Relaxed structures from a DFT study of atomic O adsorbed on bare cubic TaN(100), distorted

They can include metastable forms and reference structures, such as a clean host or a free molecule. Learned potentials proposed many of the starting structures, and made any amorphous part.

A slab (48 N, 1 O and 48 Ta atoms), relaxed in r2SCAN+rVV10 with the first 32 atoms held:
97
Lattice="12.4087 0 0 0 12.4087 0 0 0 22" pbc="T T F"
N 0 0 5
N 3.102 0 5
N 6.204 0 5
N 9.306 0 5
Ta 1.551 1.551 5
Ta 4.653 1.551 5
Ta 7.755 1.551 5
Ta 10.858 1.551 5
N 0 3.102 5
N 3.102 3.102 5
N 6.204 3.102 5
N 9.306 3.102 5
Ta 1.551 4.653 5
Ta 4.653 4.653 5
Ta 7.755 4.653 5
Ta 10.858 4.653 5
N 0 6.204 5
N 3.102 6.204 5
N 6.204 6.204 5
N 9.306 6.204 5
Ta 1.551 7.755 5
Ta 4.653 7.755 5
Ta 7.755 7.755 5
Ta 10.858 7.755 5
N 0 9.306 5
N 3.102 9.306 5
N 6.204 9.306 5
N 9.306 9.306 5
Ta 1.551 10.858 5
Ta 4.653 10.858 5
Ta 7.755 10.858 5
Ta 10.858 10.858 5
Ta 2.914 0.001 7.14
N 4.575 1.413 7.145
N 10.84 1.362 7.095
N 1.56 1.747 7.09
N 7.814 1.74 7.128
Ta 3.208 3.185 7.109
N 7.773 4.46 7.103
N 4.685 4.837 7.126
N 10.876 4.862 7.08
Ta 0.154 6.239 7.129
Ta 2.948 6.167 7.137
N 4.66 7.567 7.142
N 10.795 7.569 7.124
N 1.643 7.924 7.092
N 7.822 7.928 7.102
Ta 3.302 9.313 7.148
Ta 9.514 9.323 7.133
N 1.599 10.68 7.119
N 7.797 10.701 7.092
N 4.639 11.065 7.128
Ta 6.334 0.033 7.176
Ta 9.117 0.009 7.156
Ta 6.112 3.092 7.22
Ta 9.472 3.115 7.231
Ta 12.263 3.129 7.184
N 1.5 4.539 7.189
Ta 6.369 6.2 7.198
Ta 9.11 6.18 7.167
Ta 6.123 9.309 7.203
Ta 12.338 9.309 7.202
N 10.85 11.054 7.155
Ta 0.129 12.403 7.225
Ta 1.454 1.443 9.182
Ta 10.87 1.579 9.187
Ta 4.8 1.668 9.238
Ta 7.668 1.659 9.241
Ta 4.793 4.55 9.226
Ta 7.688 4.585 9.23
Ta 10.838 4.561 9.184
Ta 1.436 7.848 9.19
Ta 7.643 7.843 9.22
Ta 4.796 7.877 9.238
Ta 10.979 7.867 9.217
Ta 1.443 10.791 9.238
Ta 4.766 10.762 9.23
Ta 7.635 10.795 9.214
N 3.071 6.187 9.281
Ta 10.996 10.763 9.26
N 9.288 12.404 9.345
N 3.106 3.11 9.351
N 0.012 6.167 9.379
N 9.31 6.226 9.353
N 3.122 9.306 9.428
N 9.335 9.315 9.407
N 3.077 12.401 9.35
N 6.179 0.022 9.531
N 0.038 3.119 9.483
N 6.185 6.208 9.537
N 9.311 3.084 9.584
N 12.358 12.394 9.63
Ta 1.588 4.657 9.848
N 6.228 3.119 9.933
N 0.018 9.296 9.94
N 6.225 9.324 9.914
O 1.658 4.705 11.565

A slab (48 N, 1 O and 48 Ta atoms), relaxed in r2SCAN+rVV10 with the first 32 atoms held:
97
Lattice="12.4087 0 0 0 12.4087 0 0 0 22" pbc="T T F"
N 0 0 5
N 3.102 0 5
N 6.204 0 5
N 9.306 0 5
Ta 1.551 1.551 5
Ta 4.653 1.551 5
Ta 7.755 1.551 5
Ta 10.858 1.551 5
N 0 3.102 5
N 3.102 3.102 5
N 6.204 3.102 5
N 9.306 3.102 5
Ta 1.551 4.653 5
Ta 4.653 4.653 5
Ta 7.755 4.653 5
Ta 10.858 4.653 5
N 0 6.204 5
N 3.102 6.204 5
N 6.204 6.204 5
N 9.306 6.204 5
Ta 1.551 7.755 5
Ta 4.653 7.755 5
Ta 7.755 7.755 5
Ta 10.858 7.755 5
N 0 9.306 5
N 3.102 9.306 5
N 6.204 9.306 5
N 9.306 9.306 5
Ta 1.551 10.858 5
Ta 4.653 10.858 5
Ta 7.755 10.858 5
Ta 10.858 10.858 5
Ta 9.119 0.199 7.147
N 4.837 1.517 7.115
N 10.865 1.634 7.103
N 1.373 1.677 7.097
Ta 6.38 3.127 7.14
N 1.738 4.591 7.122
N 4.638 4.622 7.113
N 10.697 4.655 7.122
N 4.847 7.575 7.083
N 10.768 7.589 7.071
N 7.763 7.788 7.072
N 1.486 7.89 7.106
Ta 3.231 9.219 7.138
N 1.642 10.791 7.114
N 7.85 10.773 7.088
N 4.605 11.018 7.114
N 10.714 11.074 7.125
Ta 3.075 0.148 7.151
Ta 6.416 0.081 7.175
Ta 3.131 2.945 7.168
Ta 9.115 3.125 7.17
Ta 12.38 3.299 7.185
Ta 6.386 5.991 7.191
Ta 9.081 5.996 7.209
Ta 0.034 6.185 7.16
Ta 3.092 6.305 7.184
Ta 6.122 9.314 7.199
Ta 9.496 9.339 7.153
Ta 12.254 9.36 7.16
Ta 0.006 12.395 7.221
N 7.714 1.649 7.933
N 7.733 4.463 8.052
Ta 1.4 1.47 9.229
Ta 11.048 1.487 9.239
Ta 4.418 1.671 9.194
Ta 1.464 4.825 9.244
Ta 4.575 4.824 9.207
Ta 11.045 4.85 9.247
Ta 1.443 7.691 9.238
Ta 11.01 7.712 9.197
Ta 7.606 7.753 9.204
Ta 4.633 7.886 9.211
Ta 7.618 10.598 9.198
Ta 4.75 10.733 9.222
Ta 1.442 11.038 9.241
Ta 11.026 10.991 9.25
N 9.386 6.337 9.321
N 9.352 9.295 9.337
N 2.981 3.175 9.421
N 6.089 6.239 9.429
N 3.038 9.39 9.378
N 0.061 3.172 9.456
N 5.868 3.153 9.469
N 9.64 3.185 9.465
N 0.056 9.384 9.484
N 6.13 12.346 9.53
N 3.108 12.397 9.45
N 9.35 12.4 9.487
N 3.082 6.316 9.566
Ta 7.714 1.162 9.832
N 6.137 9.231 9.923
N 0.001 0.022 10.03
Ta 7.866 3.911 10.034
N 0.019 6.285 9.985
O 7.732 2.44 11.295

A slab (48 N, 1 O and 48 Ta atoms), relaxed in rev-vdW-DF2 with the first 32 atoms held:
97
Lattice="12.4534 0 0 0 12.4534 0 0 0 22.0792" pbc="T T F"
N 0 0 5.018
N 3.113 0 5.018
N 6.226 0 5.018
N 9.339 0 5.018
Ta 1.557 1.557 5.018
Ta 4.67 1.557 5.018
Ta 7.783 1.557 5.018
Ta 10.897 1.557 5.018
N 0 3.113 5.018
N 3.113 3.113 5.018
N 6.226 3.113 5.018
N 9.339 3.113 5.018
Ta 1.557 4.67 5.018
Ta 4.67 4.67 5.018
Ta 7.783 4.67 5.018
Ta 10.897 4.67 5.018
N 0 6.226 5.018
N 3.113 6.226 5.018
N 6.226 6.226 5.018
N 9.339 6.226 5.018
Ta 1.557 7.783 5.018
Ta 4.67 7.783 5.018
Ta 7.783 7.783 5.018
Ta 10.897 7.783 5.018
N 0 9.339 5.018
N 3.113 9.339 5.018
N 6.226 9.339 5.018
N 9.339 9.339 5.018
Ta 1.557 10.897 5.018
Ta 4.67 10.897 5.018
Ta 7.783 10.897 5.018
Ta 10.897 10.897 5.018
N 4.83 1.53 7.146
N 10.914 1.62 7.129
N 1.399 1.656 7.132
N 1.718 4.625 7.146
N 4.656 4.641 7.141
N 10.749 4.664 7.129
N 4.872 7.633 7.135
N 10.841 7.606 7.109
N 7.768 7.818 7.122
N 7.859 10.828 7.112
N 4.65 11.064 7.127
Ta 3.079 0.13 7.191
Ta 6.429 0.101 7.204
Ta 9.172 0.191 7.19
Ta 3.138 2.988 7.201
Ta 6.385 3.142 7.185
Ta 9.161 3.122 7.204
Ta 12.434 3.279 7.213
Ta 6.401 6.019 7.218
Ta 9.127 6.034 7.218
Ta 0.03 6.152 7.21
Ta 3.108 6.315 7.233
N 1.477 7.874 7.172
Ta 3.223 9.285 7.19
Ta 9.487 9.346 7.18
Ta 6.14 9.373 7.234
Ta 12.332 9.383 7.21
N 1.638 10.825 7.166
N 10.746 11.079 7.154
Ta 0.013 12.416 7.237
N 7.75 1.655 7.964
N 7.774 4.492 8.059
Ta 4.458 1.643 9.24
Ta 11.069 4.827 9.243
Ta 7.734 7.726 9.235
Ta 10.989 7.892 9.22
Ta 7.712 10.662 9.228
Ta 4.701 10.8 9.241
Ta 1.433 1.49 9.269
Ta 11.074 1.512 9.261
Ta 1.602 4.831 9.283
Ta 4.545 4.832 9.264
Ta 1.601 7.785 9.299
Ta 4.57 7.809 9.26
Ta 1.473 11.047 9.299
Ta 11.055 11.003 9.292
N 6.151 6.279 9.436
N 9.432 6.335 9.374
N 9.413 -0.001 9.516
N 0.079 3.207 9.492
N 3.011 3.153 9.484
N 5.929 3.165 9.486
N 9.658 3.201 9.477
N 9.412 9.349 9.455
N 3.05 9.427 9.507
N 3.111 12.439 9.512
N 6.127 12.376 9.546
N 0.075 9.403 9.559
N 0.039 6.357 9.686
N 6.153 9.245 9.666
N 3.105 6.331 9.804
Ta 7.742 1.118 9.872
N 0.004 0.022 9.968
Ta 7.84 3.94 10.044
O 7.78 2.436 11.305

A slab (48 N, 1 O and 48 Ta atoms), relaxed in vdW-DF2 with the first 32 atoms held:
97
Lattice="12.7711 0 0 0 12.7711 0 0 0 22.6424" pbc="T T F"
N 0 0 5.146
N 3.193 0 5.146
N 6.385 0 5.146
N 9.578 0 5.146
Ta 1.596 1.596 5.146
Ta 4.789 1.596 5.146
Ta 7.981 1.596 5.146
Ta 11.175 1.596 5.146
N 0 3.193 5.146
N 3.193 3.193 5.146
N 6.385 3.193 5.146
N 9.578 3.193 5.146
Ta 1.596 4.789 5.146
Ta 4.789 4.789 5.146
Ta 7.981 4.789 5.146
Ta 11.175 4.789 5.146
N 0 6.385 5.146
N 3.193 6.385 5.146
N 6.385 6.385 5.146
N 9.578 6.385 5.146
Ta 1.596 7.981 5.146
Ta 4.789 7.981 5.146
Ta 7.981 7.981 5.146
Ta 11.175 7.981 5.146
N 0 9.578 5.146
N 3.193 9.578 5.146
N 6.385 9.578 5.146
N 9.578 9.578 5.146
Ta 1.596 11.175 5.146
Ta 4.789 11.175 5.146
Ta 7.981 11.175 5.146
Ta 11.175 11.175 5.146
Ta 6.619 0.096 7.321
Ta 9.415 0.226 7.325
N 11.207 1.708 7.316
N 1.403 1.763 7.314
N 5.008 7.785 7.268
N 11.079 7.841 7.261
N 7.999 7.987 7.258
N 1.511 8.142 7.322
Ta 3.321 9.489 7.348
N 1.699 11.127 7.317
N 4.74 11.346 7.337
Ta 3.163 0.193 7.354
N 4.99 1.545 7.404
Ta 3.218 3.049 7.377
Ta 6.569 3.185 7.373
Ta 9.361 3.197 7.404
Ta 12.758 3.456 7.369
N 1.816 4.766 7.354
N 4.768 4.762 7.356
N 10.991 4.767 7.36
Ta 6.571 6.141 7.39
Ta 9.343 6.145 7.408
Ta 0.02 6.4 7.409
Ta 3.183 6.532 7.375
Ta 9.8 9.66 7.352
Ta 12.619 9.676 7.362
N 8.087 11.124 7.405
N 11.047 11.433 7.38
Ta 0.011 0.016 7.473
Ta 6.309 9.561 7.452
N 7.929 1.608 8.213
N 7.943 4.569 8.337
Ta 1.419 1.546 9.536
Ta 11.402 1.579 9.538
Ta 4.428 1.855 9.535
Ta 4.747 5.066 9.526
Ta 7.82 7.838 9.488
Ta 1.452 7.943 9.531
Ta 11.323 8.006 9.481
Ta 4.733 8.189 9.537
Ta 4.918 11.029 9.52
Ta 1.517 11.405 9.528
Ta 1.423 5.016 9.551
Ta 11.317 5.073 9.561
N 9.668 6.611 9.552
N 9.681 9.614 9.589
N 3.111 9.707 9.624
Ta 7.848 10.686 9.587
Ta 11.402 11.366 9.572
N 3.209 0.054 9.696
N 0.039 3.32 9.704
N 3.022 3.329 9.692
N 9.918 3.281 9.718
N 6.222 6.466 9.689
N 9.765 0.061 9.782
N 5.959 3.3 9.779
N 3.14 6.505 9.775
N 0.083 9.704 9.757
N 6.424 12.53 9.78
Ta 8.002 0.981 10.149
N 0.033 0.053 10.335
N 12.756 6.525 10.278
N 6.265 9.463 10.29
Ta 8.074 3.804 10.361
O 7.954 2.308 11.631

A slab (48 N, 1 O and 48 Ta atoms), relaxed in RPBE with the first 32 atoms held:
97
Lattice="12.5552 0 0 0 12.5552 0 0 0 22.2596" pbc="T T F"
N 0 0 5.059
N 3.139 0 5.059
N 6.277 0 5.059
N 9.416 0 5.059
Ta 1.569 1.569 5.059
Ta 4.708 1.569 5.059
Ta 7.846 1.569 5.059
Ta 10.986 1.569 5.059
N 0 3.139 5.059
N 3.139 3.139 5.059
N 6.277 3.139 5.059
N 9.416 3.139 5.059
Ta 1.569 4.708 5.059
Ta 4.708 4.708 5.059
Ta 7.846 4.708 5.059
Ta 10.986 4.708 5.059
N 0 6.277 5.059
N 3.139 6.277 5.059
N 6.277 6.277 5.059
N 9.416 6.277 5.059
Ta 1.569 7.846 5.059
Ta 4.708 7.846 5.059
Ta 7.846 7.846 5.059
Ta 10.986 7.846 5.059
N 0 9.416 5.059
N 3.139 9.416 5.059
N 6.277 9.416 5.059
N 9.416 9.416 5.059
Ta 1.569 10.986 5.059
Ta 4.708 10.986 5.059
Ta 7.846 10.986 5.059
Ta 10.986 10.986 5.059
Ta 3.101 0.136 7.235
Ta 9.245 0.192 7.234
N 4.877 1.521 7.21
N 11.004 1.648 7.182
N 1.398 1.701 7.175
Ta 6.441 3.155 7.243
N 1.744 4.658 7.203
N 4.69 4.683 7.196
N 10.831 4.704 7.202
Ta 0.038 6.264 7.23
N 4.899 7.678 7.172
N 10.909 7.689 7.152
N 7.847 7.864 7.158
N 1.503 7.977 7.2
Ta 3.253 9.338 7.233
Ta 9.596 9.45 7.241
Ta 12.423 9.47 7.248
N 1.665 10.909 7.203
N 7.951 10.909 7.182
N 4.644 11.142 7.192
N 10.854 11.19 7.211
Ta 6.48 0.067 7.258
Ta 3.16 3.011 7.251
Ta 9.224 3.152 7.263
Ta 12.534 3.333 7.274
Ta 6.451 6.056 7.276
Ta 9.197 6.066 7.298
Ta 3.125 6.378 7.271
Ta 6.197 9.424 7.254
Ta 0.016 12.539 7.282
N 7.8 1.636 8.028
N 7.824 4.508 8.158
Ta 1.425 1.508 9.329
Ta 11.185 1.524 9.329
Ta 4.446 1.712 9.304
Ta 4.604 4.891 9.315
Ta 11.174 4.92 9.345
Ta 7.698 7.809 9.3
Ta 11.127 7.841 9.293
Ta 4.659 7.96 9.317
Ta 7.712 10.672 9.304
Ta 4.794 10.853 9.32
Ta 1.478 11.168 9.346
Ta 1.505 4.891 9.353
N 9.506 6.438 9.428
Ta 1.484 7.811 9.354
Ta 11.17 11.127 9.357
N 6.152 6.33 9.523
N 9.479 9.415 9.469
N 3.066 9.506 9.527
N 3.143 0.002 9.573
N 0.064 3.23 9.579
N 3.012 3.223 9.564
N 5.925 3.198 9.595
N 9.765 3.221 9.586
N 0.064 9.507 9.618
N 9.511 12.552 9.623
N 3.113 6.407 9.736
N 6.205 12.439 9.655
Ta 7.819 1.079 9.943
N 6.193 9.321 10.012
N 0.018 0.034 10.114
N 0.02 6.383 10.056
Ta 7.948 3.862 10.156
O 7.828 2.375 11.427

A slab (48 N and 48 Ta atoms), relaxed in vdW-DF2 with the first 32 atoms held:
96
Lattice="12.7711 0 0 0 12.7711 0 0 0 22.6424" pbc="T T F"
N 0 0 5.146
N 3.193 0 5.146
N 6.385 0 5.146
N 9.578 0 5.146
Ta 1.596 1.596 5.146
Ta 4.789 1.596 5.146
Ta 7.981 1.596 5.146
Ta 11.175 1.596 5.146
N 0 3.193 5.146
N 3.193 3.193 5.146
N 6.385 3.193 5.146
N 9.578 3.193 5.146
Ta 1.596 4.789 5.146
Ta 4.789 4.789 5.146
Ta 7.981 4.789 5.146
Ta 11.175 4.789 5.146
N 0 6.385 5.146
N 3.193 6.385 5.146
N 6.385 6.385 5.146
N 9.578 6.385 5.146
Ta 1.596 7.981 5.146
Ta 4.789 7.981 5.146
Ta 7.981 7.981 5.146
Ta 11.175 7.981 5.146
N 0 9.578 5.146
N 3.193 9.578 5.146
N 6.385 9.578 5.146
N 9.578 9.578 5.146
Ta 1.596 11.175 5.146
Ta 4.789 11.175 5.146
Ta 7.981 11.175 5.146
Ta 11.175 11.175 5.146
N 8.066 7.894 7.224
N 11.216 8.266 7.248
Ta 9.328 0.021 7.338
Ta 6.415 0.072 7.264
N 11.18 1.585 7.281
N 1.615 1.66 7.292
Ta 6.363 3.055 7.279
Ta 3.456 3.151 7.345
N 1.735 4.644 7.328
N 4.791 7.84 7.25
N 1.758 8.058 7.296
Ta 0.103 9.732 7.335
Ta 9.335 9.803 7.347
N 11.048 11.218 7.293
Ta 3.494 0.161 7.359
Ta 12.711 3.383 7.355
N 10.839 4.484 7.386
Ta 9.287 5.987 7.371
Ta 6.39 6.054 7.417
Ta 3.378 6.152 7.36
Ta 0.088 6.485 7.357
Ta 3.485 9.854 7.359
N 1.902 11.344 7.425
Ta 0.058 12.716 7.436
Ta 9.23 3.026 7.453
Ta 6.402 9.919 7.54
N 4.862 4.643 8.136
N 4.925 11.514 8.148
N 7.759 1.422 8.222
N 7.94 11.362 8.167
N 4.918 1.685 8.289
N 7.76 4.378 8.378
N 9.679 6.572 9.437
Ta 7.851 7.905 9.388
Ta 11.332 7.896 9.378
Ta 1.366 1.506 9.524
Ta 11.36 1.519 9.491
Ta 1.33 4.996 9.523
Ta 11.275 5.03 9.485
Ta 1.444 7.898 9.488
Ta 4.869 8.242 9.469
Ta 11.453 11.315 9.519
N 9.691 9.533 9.577
N 3.216 9.679 9.644
Ta 1.586 11.385 9.57
N 2.909 3.229 9.746
N 12.737 3.259 9.678
N 3.131 6.432 9.747
N 0.119 9.65 9.686
N 9.775 3.081 9.768
N 6.298 6.481 9.798
N 9.828 12.746 9.855
N 3.114 0.193 10.011
Ta 8.057 0.927 10.145
Ta 4.846 5.197 10.056
Ta 7.914 10.626 10.071
Ta 5.056 10.973 10.084
Ta 4.336 1.966 10.155
Ta 7.915 3.748 10.337
N 12.732 6.479 10.288
N 0.012 12.767 10.325
N 6.349 9.251 10.581
N 6.614 12.38 10.578
N 5.755 3.451 10.73
